Relaxed structures from a DFT study of an adlayer of Al(CH3) on Al/Ni-terminated NiAl(110)

They can include metastable forms and reference structures, such as a clean host or a free molecule. Learned potentials proposed many of the starting structures, and made any amorphous part.

A slab (42 Al, 10 C, 30 H and 32 Ni atoms), relaxed in rev-vdW-DF2 with the first 32 atoms held:
114
Lattice="9.9787 0 0 -3.3262 9.408 0 0 0 25" pbc="T T F"
Ni 0 0 6
Al 2.495 0 6
Ni 4.989 0 6
Al 7.484 0 6
Al -0.832 2.352 6
Ni 1.663 2.352 6
Al 4.158 2.352 6
Ni 6.652 2.352 6
Ni -1.663 4.704 6
Al 0.832 4.704 6
Ni 3.326 4.704 6
Al 5.821 4.704 6
Al -2.495 7.056 6
Ni 0 7.056 6
Al 2.495 7.056 6
Ni 4.989 7.056 6
Al 0.832 1.176 8.037
Ni 3.326 1.176 8.037
Al 5.821 1.176 8.037
Ni 8.316 1.176 8.037
Ni 0 3.528 8.037
Al 2.495 3.528 8.037
Ni 4.989 3.528 8.037
Al 7.484 3.528 8.037
Al -0.832 5.88 8.037
Ni 1.663 5.88 8.037
Al 4.158 5.88 8.037
Ni 6.653 5.88 8.037
Ni -1.663 8.232 8.037
Al 0.832 8.232 8.037
Ni 3.326 8.232 8.037
Al 5.821 8.232 8.037
Al 4.143 2.354 10.032
Ni 3.312 4.725 10.041
Al 5.817 4.733 10.039
Ni 0.006 7.034 10.043
Al 7.481 7.027 10.037
Al 2.485 7.056 10.046
Ni -3.273 9.4 10.048
Al -0.809 9.391 10.023
Ni 5.056 0.031 10.111
Al 7.506 0.026 10.106
Ni 1.631 2.314 10.061
Ni 6.612 2.345 10.108
Ni -1.655 4.694 10.078
Al 0.826 4.686 10.087
Ni 4.978 7.101 10.066
Al 9.126 2.333 10.189
Ni 3.296 1.15 12.003
Al 2.509 3.514 12.014
Ni 4.971 3.557 12.008
Al 7.438 3.566 12.033
Ni -1.668 8.191 12.023
Al 0.796 8.241 12.042
Al 5.838 8.288 12.024
Al -0.785 5.901 12.1
Al 4.182 5.856 12.081
Ni 3.287 8.125 12.128
Al 5.844 1.119 12.22
Al 0.788 1.228 12.169
Ni 1.694 5.925 12.17
Ni 6.645 5.904 12.154
Ni 0.025 3.652 12.271
Ni 8.551 1.706 13.073
Al 4.017 2.406 13.941
Al 2.364 0.077 13.954
Al -2.362 6.999 14.014
Al 4.338 9.147 13.967
Al 1.26 4.616 14.088
Al 5.851 4.664 14.065
Al 2.46 7.123 14.123
Al -1.328 3.804 14.393
Al 6.633 2.111 14.643
Al -0.07 0.969 14.886
H 0.374 7.75 15.134
H 1.277 9.296 15.125
C 0.299 8.833 15.312
H 5.166 7.378 15.364
C 5.33 8.441 15.588
C 3.387 2.326 15.83
H 4.093 5.145 15.838
H 6.41 8.468 15.794
H 2.342 2 15.879
C 5.174 5.003 15.913
C -1.909 6.968 15.961
C 1.368 4.653 16.066
H -0.919 6.515 16.076
C 2.668 7.34 16.117
H 3.452 3.291 16.33
H 2.85 8.392 16.347
H 3.977 1.617 16.412
C 8.408 3.939 16.398
H 2.375 4.863 16.43
H 5.593 5.871 16.43
H -1.843 7.967 16.408
H 0.061 8.962 16.376
H 1.037 3.707 16.495
H 5.336 4.126 16.55
H 0.717 5.444 16.453
H 4.852 8.667 16.547
C 6.457 1.558 16.576
H 7.366 6.376 16.552
H 3.474 6.759 16.572
H 1.734 7.074 16.617
H 5.742 0.742 16.727
H 7.37 4.166 16.654
H 8.658 2.974 16.847
C 0.288 1.186 16.861
H -0.943 4.694 16.872
H 7.424 1.247 16.99
H 1.033 0.422 17.143
H 0.684 2.145 17.208
H 6.105 2.41 17.173
H 9.358 0.971 17.444

A slab (42 Al, 10 C, 30 H and 32 Ni atoms), relaxed in rev-vdW-DF2 with the first 32 atoms held:
114
Lattice="9.9787 0 0 -3.3262 9.408 0 0 0 25" pbc="T T F"
Ni 0 0 6
Al 2.495 0 6
Ni 4.989 0 6
Al 7.484 0 6
Al -0.832 2.352 6
Ni 1.663 2.352 6
Al 4.158 2.352 6
Ni 6.652 2.352 6
Ni -1.663 4.704 6
Al 0.832 4.704 6
Ni 3.326 4.704 6
Al 5.821 4.704 6
Al -2.495 7.056 6
Ni 0 7.056 6
Al 2.495 7.056 6
Ni 4.989 7.056 6
Al 0.832 1.176 8.037
Ni 3.326 1.176 8.037
Al 5.821 1.176 8.037
Ni 8.316 1.176 8.037
Ni 0 3.528 8.037
Al 2.495 3.528 8.037
Ni 4.989 3.528 8.037
Al 7.484 3.528 8.037
Al -0.832 5.88 8.037
Ni 1.663 5.88 8.037
Al 4.158 5.88 8.037
Ni 6.653 5.88 8.037
Ni -1.663 8.232 8.037
Al 0.832 8.232 8.037
Ni 3.326 8.232 8.037
Al 5.821 8.232 8.037
Ni 0.014 0.002 10.019
Al 2.515 0.03 9.991
Al -0.805 2.36 10.035
Al 0.808 4.713 10.047
Al 7.443 6.998 10.042
Ni -0.004 7.07 10.018
Al 2.493 7.084 10.035
Al 4.174 9.39 10.047
Ni 5.003 0.076 10.117
Ni 6.655 2.3 10.104
Ni 1.729 2.391 10.117
Al 4.177 2.38 10.143
Ni 3.275 4.689 10.104
Al 5.806 4.684 10.135
Ni 8.293 4.676 10.089
Ni 4.97 7.026 10.089
Ni -1.658 8.239 11.855
Ni 8.338 1.194 12.031
Ni 1.671 5.907 12.03
Ni 3.222 1.029 12.128
Al 0.786 1.194 12.058
Al 7.406 3.515 12.059
Ni -0.035 3.592 12.06
Al 4.17 5.803 12.058
Al -0.836 5.956 12.099
Al 0.863 8.196 12.058
Ni 3.397 8.222 12.059
Al 5.894 8.253 12.1
Al 5.772 1.196 12.248
Al 2.528 3.489 12.248
Ni 6.722 5.979 12.321
Ni 5.38 4.083 13.394
Al -1.053 9.094 13.914
Al 7.586 0.014 13.997
Al -0.824 2.431 14.007
Al 0.809 4.807 13.997
Al 2.567 7.087 14.005
Al 3.967 2.085 14.084
Al 7.65 4.878 14.335
Al 5.374 6.488 14.334
Al 6.508 2.501 14.84
Al 3.514 4.619 14.841
H -2.161 7.491 15.48
H 1.214 2.884 15.586
C 2.073 8.095 15.649
H 2.309 9.163 15.576
C 0.286 2.304 15.656
C -1.555 8.384 15.676
H 0.564 1.258 15.792
H 0.994 8.008 15.779
C 8.282 0.036 15.866
C 0.593 5.473 15.864
H -0.201 6.221 15.888
H 5.922 8.939 15.892
C 3.548 1.494 15.961
H 3.93 0.497 16.183
H 8.432 1.044 16.241
H 2.478 1.507 16.18
H 1.495 5.946 16.241
C 7.775 4.916 16.34
C 5.371 6.621 16.338
H -0.708 8.09 16.306
H -2.152 9.071 16.286
H -0.242 2.622 16.566
H 0.345 4.673 16.561
H 2.544 7.706 16.564
H 4.28 8.948 16.564
H 4.019 2.175 16.668
H -1.455 4.196 16.675
H 6.819 4.591 16.748
H 5.377 5.611 16.745
H 4.447 7.094 16.677
C 6.434 2.198 16.833
C 3.249 4.454 16.835
H -1.967 5.892 16.776
H 6.218 7.162 16.771
H 6.086 1.192 17.099
H 2.415 3.792 17.1
H 7.416 2.355 17.296
H 5.747 2.925 17.288
H 4.162 4.049 17.294
H 3.07 5.434 17.295

A slab (42 Al, 10 C, 30 H and 32 Ni atoms), relaxed in rev-vdW-DF2 with the first 32 atoms held:
114
Lattice="9.9787 0 0 -3.3262 9.408 0 0 0 25" pbc="T T F"
Ni 0 0 6
Al 2.495 0 6
Ni 4.989 0 6
Al 7.484 0 6
Al -0.832 2.352 6
Ni 1.663 2.352 6
Al 4.158 2.352 6
Ni 6.652 2.352 6
Ni -1.663 4.704 6
Al 0.832 4.704 6
Ni 3.326 4.704 6
Al 5.821 4.704 6
Al -2.495 7.056 6
Ni 0 7.056 6
Al 2.495 7.056 6
Ni 4.989 7.056 6
Al 0.832 1.176 8.037
Ni 3.326 1.176 8.037
Al 5.821 1.176 8.037
Ni 8.316 1.176 8.037
Ni 0 3.528 8.037
Al 2.495 3.528 8.037
Ni 4.989 3.528 8.037
Al 7.484 3.528 8.037
Al -0.832 5.88 8.037
Ni 1.663 5.88 8.037
Al 4.158 5.88 8.037
Ni 6.653 5.88 8.037
Ni -1.663 8.232 8.037
Al 0.832 8.232 8.037
Ni 3.326 8.232 8.037
Al 5.821 8.232 8.037
Al 2.505 0.027 10.033
Ni 6.682 2.298 10.024
Al 0.785 4.681 9.989
Ni 3.295 4.699 10.002
Al 7.464 7.013 10.043
Ni 0.031 7.092 10.036
Ni -0.001 0.011 10.056
Ni 4.96 0.058 10.099
Al -0.817 2.342 10.084
Ni 1.685 2.368 10.075
Al 4.18 2.372 10.109
Al 5.799 4.69 10.114
Ni 8.293 4.659 10.075
Ni 5.007 7.038 10.105
Al 2.546 7.134 10.076
Al 4.17 9.373 10.152
Ni 1.654 5.811 11.831
Ni -1.656 8.235 11.905
Al 7.357 3.562 12.033
Al 4.091 5.772 12.036
Al 5.839 1.132 12.081
Al 0.832 1.201 12.122
Al 2.603 3.477 12.091
Ni 0.026 3.622 12.107
Al -0.864 5.946 12.071
Al 5.879 8.291 12.13
Ni 3.293 1.052 12.188
Ni 8.353 1.27 12.201
Ni 6.655 5.973 12.238
Al 0.953 8.107 12.16
Ni 3.463 8.094 12.734
Ni 5.267 4.269 13.626
Al 1.029 4.891 13.86
Al -0.897 9.013 13.937
Al 3.956 2.307 14.115
Al -0.769 2.627 14.11
Al 7.997 0.097 14.333
Al 6.596 2.4 14.346
Al 7.469 5.017 14.331
Al 5.023 6.593 14.278
Al 2.016 9.081 14.492
H 1.079 6.81 15.369
C 1.507 5.807 15.505
H 2.599 5.92 15.541
H -2.483 8.014 15.567
C -1.618 8.666 15.729
C 0.13 2.65 15.892
H -0.839 6.229 15.862
H 3.36 0.875 16.017
H 0.641 1.694 16.023
H 0.87 3.449 16.004
C -1.641 5.512 16.041
C 3.45 1.962 16.092
Al 4.732 3.879 16.197
H 1.371 0.158 16.251
C 8.296 0.267 16.32
H 2.463 2.352 16.342
C 5.281 6.748 16.258
H -0.932 8.141 16.402
H -1.207 4.639 16.536
H 1.159 5.423 16.468
H 5.999 7.523 16.539
C 1.881 8.807 16.486
H 9.339 0.124 16.624
H 7.989 1.264 16.644
H -0.587 2.753 16.715
H 5.656 5.835 16.74
H 7.631 5.975 16.738
H 4.325 6.992 16.734
H 2.546 7.976 16.753
H 7.283 3.062 16.852
H 0.885 8.555 16.869
H 4.356 8.963 16.872
H 5.559 0.304 16.999
H 4.075 2.04 16.999
C 6.314 3.3 17.307
H 2.438 4.114 17.536
C 3.459 4.504 17.619
H 3.39 5.58 17.812
H 6.018 2.429 17.918
H 6.507 4.125 18.016
H 3.898 4.044 18.525

A slab (32 Al and 32 Ni atoms), relaxed in rev-vdW-DF2 with the first 32 atoms held:
64
Lattice="9.9787 0 0 -3.3262 9.408 0 0 0 25" pbc="T T F"
Ni 0 0 6
Al 2.495 0 6
Ni 4.989 0 6
Al 7.484 0 6
Al -0.832 2.352 6
Ni 1.663 2.352 6
Al 4.158 2.352 6
Ni 6.652 2.352 6
Ni -1.663 4.704 6
Al 0.832 4.704 6
Ni 3.326 4.704 6
Al 5.821 4.704 6
Al -2.495 7.056 6
Ni 0 7.056 6
Al 2.495 7.056 6
Ni 4.989 7.056 6
Al 0.832 1.176 8.037
Ni 3.326 1.176 8.037
Al 5.821 1.176 8.037
Ni 8.316 1.176 8.037
Ni 0 3.528 8.037
Al 2.495 3.528 8.037
Ni 4.989 3.528 8.037
Al 7.484 3.528 8.037
Al -0.832 5.88 8.037
Ni 1.663 5.88 8.037
Al 4.158 5.88 8.037
Ni 6.653 5.88 8.037
Ni -1.663 8.232 8.037
Al 0.832 8.232 8.037
Ni 3.326 8.232 8.037
Al 5.821 8.232 8.037
Ni 0 0 10.028
Ni 4.989 0 10.028
Ni 1.663 2.352 10.028
Ni 6.652 2.352 10.028
Ni -1.663 4.704 10.028
Ni 3.326 4.704 10.029
Ni 0 7.056 10.029
Ni 4.99 7.056 10.028
Al 2.495 0 10.059
Al 7.484 0 10.059
Al -0.832 2.352 10.059
Al 4.158 2.352 10.059
Al 0.832 4.704 10.059
Al 5.821 4.704 10.059
Al -2.495 7.056 10.059
Al 2.495 7.056 10.058
Ni 3.327 1.176 11.981
Ni 8.316 1.176 11.981
Ni 0 3.528 11.982
Ni 4.989 3.528 11.981
Ni 1.664 5.88 11.981
Ni 6.652 5.88 11.981
Ni -1.663 8.232 11.981
Ni 3.326 8.232 11.981
Al 0.832 1.176 12.16
Al 5.821 1.176 12.16
Al 2.494 3.528 12.161
Al 7.484 3.528 12.16
Al -0.832 5.88 12.161
Al 4.158 5.88 12.16
Al 0.832 8.232 12.16
Al 5.821 8.232 12.16
